Relaxed surfaces of Sr3Al2Mo3N6O6 (Ia-3)

Miller indices refer to the conventional cell with roughly a = 12.8 Å. A slab's termination, or an adsorbate's site, needn't be the most stable one. Unless it was free, the lattice is the bulk crystal's, which may come from another functional.

A (100) slab (16 Al, 24 Mo, 48 N, 48 O and 24 Sr atoms), relaxed in r2SCAN with the first 68 atoms held:
160
Lattice="12.8406 0 0 0 12.8406 0 0 0 28.2555" pbc="T T F"
N 10.924 0.513 12.004
N 0.529 1.916 12.021
N 12.312 4.504 12.021
N 1.916 5.908 12.004
N 8.336 6.933 12.004
N 5.891 8.336 12.021
N 6.949 10.924 12.021
N 4.504 12.328 12.004
Al 0 0 12.533
Al 6.42 0 12.533
Sr 3.21 1.587 12.533
Mo 9.63 1.602 12.533
Mo 3.21 4.818 12.533
Sr 9.63 4.833 12.533
Al 0 6.42 12.533
Al 6.42 6.42 12.533
Sr 3.21 8.007 12.533
Mo 9.63 8.022 12.533
Mo 3.21 11.239 12.533
Sr 9.63 11.254 12.533
N 5.891 1.916 13.046
N 6.949 4.504 13.046
N 0.529 8.336 13.046
N 12.312 10.924 13.046
N 8.336 0.513 13.062
N 4.504 5.908 13.062
N 10.924 6.933 13.062
N 1.916 12.328 13.062
O 10.172 2.783 13.922
O 2.669 3.637 13.922
O 9.089 9.203 13.922
O 3.752 10.058 13.922
Sr 0 3.21 14.12
Mo 6.42 3.21 14.135
Mo 0 9.63 14.135
Sr 6.42 9.63 14.12
N 12.328 0.529 14.449
N 0.513 5.891 14.449
N 6.933 6.949 14.449
N 5.908 12.312 14.449
O 3.637 1.389 15.202
O 9.203 5.031 15.202
O 2.783 7.809 15.202
O 10.058 11.451 15.202
O 7.809 2.669 15.316
O 5.031 3.752 15.316
O 11.451 9.089 15.316
O 1.389 10.172 15.316
Sr 1.587 0 15.743
Mo 4.818 0 15.743
Sr 8.007 0 15.743
Mo 11.239 0 15.743
Al 3.21 3.21 15.743
Al 9.63 3.21 15.743
Mo 1.602 6.42 15.743
Sr 4.833 6.42 15.743
Mo 8.022 6.42 15.743
Sr 11.254 6.42 15.743
Al 3.21 9.63 15.743
Al 9.63 9.63 15.743
O 1.389 2.669 16.171
O 11.451 3.752 16.171
O 5.031 9.089 16.171
O 7.809 10.172 16.171
O 10.058 1.389 16.285
O 2.783 5.031 16.285
O 9.203 7.809 16.285
O 3.637 11.451 16.285
N 6.807 1.308 7.737
Sr -0.001 3.21 7.655
N 6.032 5.114 7.737
Mo 6.418 3.211 7.93
N 0.538 0.758 8.053
N 12.302 5.663 8.052
O 4.726 2.687 8.728
O 8.109 3.733 8.734
O 4.45 7.523 8.736
O 8.388 11.741 8.734
O 10.056 7.675 8.768
O 2.784 11.585 8.768
Mo 7.887 0.556 9.035
O 9.479 1.53 8.953
O 3.362 4.892 8.956
Mo 4.952 5.866 9.036
Sr 1.658 6.595 9.072
O 1.912 8.865 9.121
O 10.927 10.397 9.12
Sr 11.182 12.667 9.073
Sr 4.822 0.071 9.191
Sr 8.018 6.35 9.192
Mo 1.547 0.101 9.326
Mo 11.294 6.319 9.325
Al 9.685 9.287 9.483
Al 3.156 9.973 9.482
O 11.48 2.839 9.642
Al 3.196 3.2 9.587
Al 9.643 3.22 9.586
O 1.359 3.581 9.641
O 7.885 9.057 9.8
O 4.955 10.204 9.8
O 2.822 1.405 9.918
O 10.018 5.014 9.916
N 6.945 0.608 10.574
N 5.895 5.813 10.574
N 12.413 6.922 10.558
Sr -0.001 9.631 10.636
N 0.428 12.338 10.559
Mo 0 3.21 10.93
Sr 6.421 3.21 10.937
Mo 6.42 9.63 10.881
O 9.036 2.843 11.24
O 3.804 3.577 11.24
O 10.22 9.164 11.214
O 2.621 10.097 11.214
N 5.923 0.702 16.942
N 6.952 5.72 16.946
N 0.512 6.969 17.045
N 12.365 12.22 16.976
Mo 6.418 9.634 17.348
Mo 0.001 3.273 17.369
Sr 6.348 3.233 17.483
O 2.718 9.252 17.549
O 3.662 2.775 17.616
O 8.98 3.486 17.606
Sr 0.077 9.586 17.565
O 10.204 10.008 17.569
N 10.7 5.834 18.214
N 12.309 1.954 18.383
N 5.986 10.987 18.429
N 0.429 4.594 18.474
N 6.928 8.34 18.481
Al 6.051 0.008 18.649
Al 12.767 0.172 18.638
N 1.802 0.363 18.603
Al 12.473 6.287 18.584
Al 6.77 6.471 18.632
N 4.222 6.892 18.742
N 5.031 5.883 18.766
Mo 9.475 4.742 18.929
N 8.623 12.362 18.862
Mo 3.122 1.583 18.992
Sr 9.615 7.991 19.008
Sr 3.287 11.199 19.016
N 7.752 0.482 19.121
Mo 9.951 11.195 19.08
Mo 3.099 8.196 19.207
Sr 2.78 4.862 19.341
Sr 10.006 1.559 19.366
N 4.539 0.589 19.481
N 12.075 7.843 19.517
N 8.164 5.822 19.572
N 11.413 12.173 19.602
N 1.431 9.749 19.938
O 4.333 9.205 20.16
O 2.673 2.646 20.316
O 10.133 3.789 20.255
N 1.997 7.011 20.341
O 9.142 10.039 20.31
Mo 0.67 8.289 20.567
Sr 6.66 9.798 20.569

A (100) slab (16 Al, 24 Mo, 48 N, 48 O and 24 Sr atoms), relaxed in r2SCAN with the first 68 atoms held:
160
Lattice="12.8406 0 0 0 12.8406 0 0 0 29.1075" pbc="T T F"
Sr 0 3.21 12.07
Mo 6.42 3.21 12.085
Mo 0 9.63 12.085
Sr 6.42 9.63 12.07
N 0.513 0.529 12.399
N 12.328 5.891 12.399
N 5.908 6.949 12.399
N 6.933 12.312 12.399
O 9.203 1.389 13.152
O 3.637 5.031 13.152
O 10.058 7.809 13.152
O 2.783 11.451 13.152
O 5.031 2.669 13.266
O 7.809 3.752 13.266
O 1.389 9.089 13.266
O 11.451 10.172 13.266
Mo 1.602 0 13.693
Sr 4.833 0 13.693
Mo 8.022 0 13.693
Sr 11.254 0 13.693
Al 3.21 3.21 13.693
Al 9.63 3.21 13.693
Sr 1.587 6.42 13.693
Mo 4.818 6.42 13.693
Sr 8.007 6.42 13.693
Mo 11.239 6.42 13.693
Al 3.21 9.63 13.693
Al 9.63 9.63 13.693
O 11.451 2.669 14.12
O 1.389 3.752 14.12
O 7.809 9.089 14.12
O 5.031 10.172 14.12
O 2.783 1.389 14.235
O 10.058 5.031 14.235
O 3.637 7.809 14.235
O 9.203 11.451 14.235
N 6.933 0.529 14.987
N 5.908 5.891 14.987
N 12.328 6.949 14.987
N 0.513 12.312 14.987
Mo 0 3.21 15.301
Sr 6.42 3.21 15.316
Sr 0 9.63 15.316
Mo 6.42 9.63 15.301
O 9.089 2.783 15.514
O 3.752 3.637 15.514
O 10.172 9.203 15.514
O 2.669 10.058 15.514
N 10.924 0.513 16.374
N 0.529 1.916 16.391
N 12.312 4.504 16.391
N 1.916 5.908 16.374
N 8.336 6.933 16.374
N 5.891 8.336 16.391
N 6.949 10.924 16.391
N 4.504 12.328 16.374
Al 0 0 16.903
Al 6.42 0 16.903
Sr 3.21 1.587 16.903
Mo 9.63 1.602 16.903
Mo 3.21 4.818 16.903
Sr 9.63 4.833 16.903
Al 0 6.42 16.903
Al 6.42 6.42 16.903
Sr 3.21 8.007 16.903
Mo 9.63 8.022 16.903
Mo 3.21 11.239 16.903
Sr 9.63 11.254 16.903
O 1.539 3.196 7.933
O 11.302 3.224 7.933
O 4.881 9.616 7.933
O 7.959 9.645 7.933
Mo 0 3.21 8.806
Mo 6.42 9.63 8.806
Sr 6.42 3.21 8.888
Sr 0 9.63 8.888
O 4.096 2.491 9.255
O 8.744 3.929 9.255
O 2.324 8.912 9.255
O 10.516 10.349 9.255
Sr 10.008 1.805 9.829
Sr 2.833 4.615 9.829
Sr 9.253 8.225 9.829
Sr 3.588 11.036 9.829
N 2.084 0.271 9.951
N 12.585 1.782 9.959
N 0.255 4.638 9.959
N 10.757 6.15 9.951
N 4.336 6.691 9.951
N 6.676 8.202 9.959
N 6.165 11.059 9.959
N 8.504 12.57 9.951
Mo 3.341 1.415 10.532
Mo 9.5 5.005 10.532
Mo 3.08 7.835 10.532
Mo 9.761 11.426 10.532
Al 0.233 0.094 10.621
Al 12.608 6.327 10.621
Al 6.187 6.514 10.621
Al 6.653 12.747 10.621
N 4.659 0.314 11.017
N 6.872 1.916 10.958
N 5.969 4.505 10.958
N 8.182 6.106 11.017
N 1.761 6.734 11.017
N 12.389 8.336 10.958
N 0.451 10.925 10.958
N 11.079 12.527 11.017
O 2.705 2.701 11.864
O 10.136 3.72 11.864
O 3.715 9.121 11.864
O 9.125 10.14 11.864
N 8.349 0.536 17.519
N 5.845 1.919 17.491
N 6.996 4.502 17.491
N 4.492 5.884 17.519
N 10.912 6.956 17.519
N 0.575 8.339 17.491
N 12.265 10.922 17.491
N 1.929 12.304 17.519
O 10.238 2.881 18.249
O 2.603 3.539 18.249
O 9.023 9.302 18.249
O 3.818 9.959 18.249
Sr 0 3.21 18.479
Sr 6.42 9.63 18.479
Mo 6.42 3.21 18.554
Mo 0 9.63 18.554
N 12.337 0.541 18.897
N 0.503 5.879 18.897
N 6.924 6.962 18.897
N 5.917 12.299 18.897
O 7.776 2.637 19.726
O 5.065 3.783 19.726
O 11.485 9.057 19.726
O 1.355 10.203 19.726
Al 9.44 3.168 19.825
Al 3.401 3.252 19.825
Al 9.821 9.588 19.825
Al 3.019 9.673 19.825
O 3.41 1.453 19.956
O 9.431 4.968 19.956
O 3.01 7.873 19.956
O 9.83 11.388 19.956
Mo 11.156 0.142 20.196
Mo 1.684 6.278 20.196
Mo 8.105 6.563 20.196
Mo 4.736 12.698 20.196
Sr 7.895 0.259 20.259
Sr 4.945 6.161 20.259
Sr 11.366 6.679 20.259
Sr 1.475 12.582 20.259
O 10.118 1.746 20.667
O 2.722 4.675 20.667
O 9.143 8.166 20.667
O 3.698 11.095 20.667
N 5.752 0.238 21.492
N 7.089 6.182 21.492
N 0.669 6.658 21.492
N 12.172 12.602 21.492

A (110) slab (16 Al, 24 Mo, 48 N, 48 O and 24 Sr atoms), relaxed in r2SCAN with the first 102 atoms held:
160
Lattice="11.1203 0 0 -3.7068 10.4843 0 0 0 35.6047" pbc="T T F"
O 8.15 5.369 12.24
O 2.346 9.613 12.321
N 10.615 0.985 12.379
N 4.822 5.101 12.368
Sr 8.351 0.015 12.92
Mo 10.192 2.619 12.92
Sr 0.937 5.257 12.92
Mo 2.778 7.861 12.92
N 8.511 2.473 13.461
O 4.575 8.037 13.52
N -0.505 8.868 13.473
O 2.346 1.61 13.6
Sr -2.77 9.822 14.042
Sr 4.644 0.648 14.068
Mo 4.635 4.586 14.053
Mo 8.342 5.896 14.057
N 5.706 3.181 14.198
N 1.708 7.284 14.209
O 7.171 7.387 14.204
O 0.243 3.237 14.285
O 2.839 4.155 14.505
N -1.097 6.292 14.453
O 6.052 9.745 15.109
N 6.909 0.631 15.179
Al 1.853 2.621 15.19
Al 7.414 2.621 15.19
N 7.918 4.611 15.201
Al 0 7.863 15.19
Al 5.56 7.863 15.19
O 5.068 5.981 15.271
O 0.868 1.088 15.875
N 1.097 9.434 15.927
O 3.464 2.005 16.095
N 9.121 2.061 16.182
O 3.95 8.339 16.176
N -1.708 8.443 16.171
Mo 10.192 0.657 16.327
Sr -0.937 4.594 16.312
Sr 2.77 5.905 16.338
Mo 2.778 9.83 16.323
O 1.361 3.632 16.78
N 6.317 2.769 16.919
N 0.505 6.858 16.908
O 6.546 7.69 16.86
Mo 4.635 2.624 17.46
Sr 6.476 5.227 17.46
Mo -2.778 7.866 17.46
Sr -0.937 10.47 17.46
N 10.005 0.141 18.012
N 4.212 4.257 18.001
O 8.775 6.113 18.059
O 2.971 10.357 18.14
Sr 8.351 1.958 18.582
Mo 0.928 3.275 18.597
Mo 0.928 7.207 18.593
Sr 4.644 8.511 18.608
O -0.868 3.882 18.744
N 2.61 6.666 18.738
N -2.591 9.067 18.749
O 4.443 1.313 18.825
N 1.116 1.558 18.993
O 0.736 9.044 19.045
O 7.656 4.151 19.649
Al 0 0 19.73
Al 5.56 0 19.73
N 1.999 4.103 19.741
Al -1.853 5.242 19.73
Al 3.707 5.242 19.73
N 5.414 6.381 19.718
O -0.243 6.334 19.811
O 6.677 1.44 20.415
N 6.298 8.926 20.466
O 2.971 9.171 20.635
N 10.005 1.417 20.711
N 4.804 3.819 20.722
O 8.282 6.602 20.716
Sr 2.77 1.973 20.852
Mo 6.485 3.278 20.867
Mo 6.485 7.209 20.863
Sr -0.937 8.526 20.878
O 4.443 0.127 21.32
O -1.361 4.371 21.4
N -2.591 10.343 21.447
N 3.202 6.227 21.459
Sr 8.351 0.015 22
Mo 10.192 2.619 22
Sr 0.937 5.257 22
Mo 2.778 7.861 22
N 1.097 7.716 22.541
O 0.868 2.795 22.599
N 6.909 3.626 22.552
O 6.052 6.852 22.68
Mo 4.635 0.654 23.137
Sr 4.644 4.58 23.122
Sr 8.351 5.89 23.148
Mo -2.778 9.828 23.133
N 9.121 2.042 23.289
O 3.464 2.145 23.284
N -1.708 8.423 23.277
O 3.95 8.479 23.365
N 6.317 1.05 23.533
O 6.546 9.397 23.585
O 5.087 8.655 7.846
N 8.095 1.898 7.871
Sr 0.802 3.03 9.364
Mo 4.518 8.48 9.438
N 10.26 1.309 9.546
Mo 8.52 1.932 9.465
O 2.826 9.235 9.637
N 4.628 6.676 9.93
O 8.485 3.903 9.992
O 7.066 1.161 10.63
N 5.714 9.305 10.626
Al 10.941 0.002 10.729
N 1.753 1.228 10.724
O 0.264 9.46 10.677
Al 1.948 10.357 10.721
Al 3.654 5.508 10.94
N 2.699 3.815 11.007
Al -1.766 5.061 10.993
O -0.891 6.612 11.152
O 4.59 1.42 11.512
O -0.529 3.891 11.542
N -2.569 9.125 11.477
Mo 2.836 2.101 11.72
Sr 6.532 3.282 11.69
N 2.442 6.687 11.676
Sr 6.4 7.226 11.69
Mo -0.89 8.513 11.706
Al 7.332 2.755 24.113
Al 5.609 7.76 24.124
O 2.386 4.591 24.191
N 0.469 9.848 24.24
O 1.355 0.762 24.305
Al 1.951 2.733 24.354
N -0.571 5.861 24.36
Al -0.117 7.846 24.432
N 8.579 3.863 25.107
O 4.526 6.66 25.145
O 7.075 7.209 25.118
N 5.893 3.33 25.188
O 0.345 3.067 25.267
Sr 10.286 1.017 25.424
N 1.532 7.439 25.431
Sr 2.629 9.655 25.409
Mo -0.884 4.479 25.476
Mo 2.703 6.045 25.462
O 2.969 2.472 25.879
N -1.157 8.138 26.12
Sr 2.696 0.124 26.373
Mo 4.807 2.542 26.442
Mo 8.163 8.057 26.468
N -3.434 9.732 26.745
O 5.159 0.732 26.817
Sr 6.704 5.11 26.828
N 2.51 5.53 27.063
O -0.909 4.997 27.188
Sr 0.417 6.834 27.63
N 5.076 3.517 27.817
O 7.852 7.047 27.907

A (211) slab (16 Al, 24 Mo, 48 N, 48 O and 24 Sr atoms), relaxed in r2SCAN with the first 62 atoms held:
160
Lattice="11.1203 0 0 0 18.1594 0 0 0 26.9606" pbc="T T F"
O 2.346 10.669 11.371
N 7.918 16.442 11.378
Sr 2.77 3.418 11.735
Sr 8.351 5.688 11.72
Mo 2.778 12.487 11.728
Mo 8.342 14.757 11.726
N 9.121 0.981 11.803
N 9.121 8.087 11.823
O 3.464 8.175 11.767
O 3.464 0.986 11.907
N 8.511 10.809 12.235
O 2.839 16.489 12.209
Al 1.853 0 12.382
Al 7.414 0 12.382
Mo 10.192 2.27 12.38
Mo 4.635 6.81 12.385
Al 1.853 9.08 12.382
Al 7.414 9.08 12.382
Mo 10.192 11.35 12.38
Mo 4.635 15.889 12.385
N 6.317 7.351 12.53
O 0.868 1.67 12.556
N 5.706 10.072 12.942
O 0.243 17.174 12.858
Mo 6.485 3.403 13.039
Mo 0.928 5.673 13.036
O 0.243 9.985 12.998
Sr 6.476 12.472 13.045
Sr 0.937 14.742 13.03
N 5.706 17.178 12.962
N 6.909 1.717 13.387
O 1.361 7.49 13.393
N 2.591 12.883 13.446
N 4.804 3.548 13.58
O 10.252 5.525 13.644
O 8.15 14.304 13.563
N 4.822 14.6 13.587
O 10.384 12.715 13.69
N 1.999 4.528 13.864
O 7.656 4.621 13.912
O 2.839 9.765 13.916
N 4.212 6.269 14.018
N 8.511 17.423 13.954
O 9.759 2.869 14.132
O 2.346 0.081 14.265
Sr 4.644 1.148 14.341
Mo 4.635 10.217 14.347
Mo 10.192 17.027 14.349
Sr 10.183 7.957 14.356
N 7.918 9.068 14.372
N 4.822 11.902 14.862
O 10.384 15.209 14.876
Sr 0.937 2.27 15.018
Al 3.707 4.54 15.003
Al 9.267 4.54 15.003
Sr 6.476 6.81 14.989
Sr 0.937 11.35 15.018
Al 3.707 13.62 15.003
Al 9.267 13.62 15.003
Sr 6.476 15.889 14.989
O 8.15 12.03 15.131
N 2.591 15.337 15.145
N 1.593 0.851 7.738
Mo 2.656 12.962 8.011
N 2.948 11.301 8.297
N 0.907 13.297 8.424
O 4.086 14.06 8.649
N 4.588 8.002 8.839
O 10.071 0.815 8.952
Mo 0.772 1.344 9.109
O 9.854 9.166 9.109
Mo 6.226 7.572 9.175
Sr 0.838 10.488 9.214
O 6.062 12.021 9.202
O 6.472 5.632 9.316
Sr 6.435 16.762 9.349
N 4.344 18.059 9.253
N 0.949 3.201 9.358
Sr 8.146 11.033 9.64
Sr 2.71 16.188 9.61
Sr 8.3 2.235 9.752
O 4.673 2.913 9.807
Sr 2.552 6.821 9.785
N 10.239 6.219 9.857
Al 5.374 13.464 9.889
Al 0.127 13.481 10.118
Al 5.498 4.453 10.17
Al 11.112 4.53 10.18
Sr 4.659 10.221 10.183
N 6.848 8.856 10.262
Mo 10.223 7.944 10.412
Mo 4.732 1.083 10.45
O 1.346 18.135 10.506
O 5.059 15.287 10.612
Sr 10.218 17.211 10.643
N 6.465 0.661 10.729
N 10.532 11.866 10.672
O 0.925 8.454 10.774
O 7.157 13.74 10.778
N 1.786 13.757 10.925
O 4.289 5.398 11.048
N 10.018 14.655 10.963
N 9.854 3.578 11.196
O 6.775 3.795 11.198
N 1.24 5.303 11.318
O 4.56 12.66 11.281
N 10.651 0.115 15.517
O 5.208 8.96 15.585
Sr 8.262 1.11 15.728
Mo 8.285 10.24 15.665
Mo 2.677 16.979 15.664
O 8.827 6.267 15.824
Sr 2.928 7.985 15.945
N 3.167 2.742 15.98
O 10.876 4.435 16.035
O 4.516 17.322 15.965
N 5.341 4.762 16.111
N 9.99 9.856 16.06
O 10.52 13.006 16.145
N 2.681 12.428 16.19
O 8.201 14.69 16.327
O 6.091 1.821 16.354
O 8.403 3.543 16.354
N 2.605 5.526 16.361
N 0.575 7.486 16.522
N 4.814 14.178 16.574
Mo 6.489 3.558 16.848
Mo 0.911 5.713 16.855
O 7.088 10.181 17.091
N 1.646 16.953 17.098
Sr 0.807 14.464 17.178
Sr 6.76 12.679 17.31
O 6.816 17.264 17.318
Al 0.258 18.136 17.297
Al 0.011 9.08 17.353
Al 5.545 9.053 17.392
O 6.836 7.635 17.483
N 1.474 10.289 17.534
N 0.97 1.658 17.609
Mo 8.599 7.046 17.616
Mo 2.82 2.156 17.658
O 4.479 10.694 17.688
Mo 2.822 11.526 17.679
Mo 8.348 16.099 17.7
Al 5.055 17.59 17.68
N 9.858 17.14 17.79
O 4.294 7.937 17.88
O 4.03 0.815 18.087
N 9.683 8.323 18.286
Mo 4.315 14.425 18.316
Sr 10.053 3.654 18.37
Sr 4.427 5.618 18.421
N 6.387 3.824 18.542
O 0.697 5.31 18.563
O 4.434 16.271 18.639
O 3.059 3.512 18.724
O 2.724 13.207 18.694
N 8.756 5.785 18.788
N 5.579 13.695 19.169
N 8.287 15.313 19.181
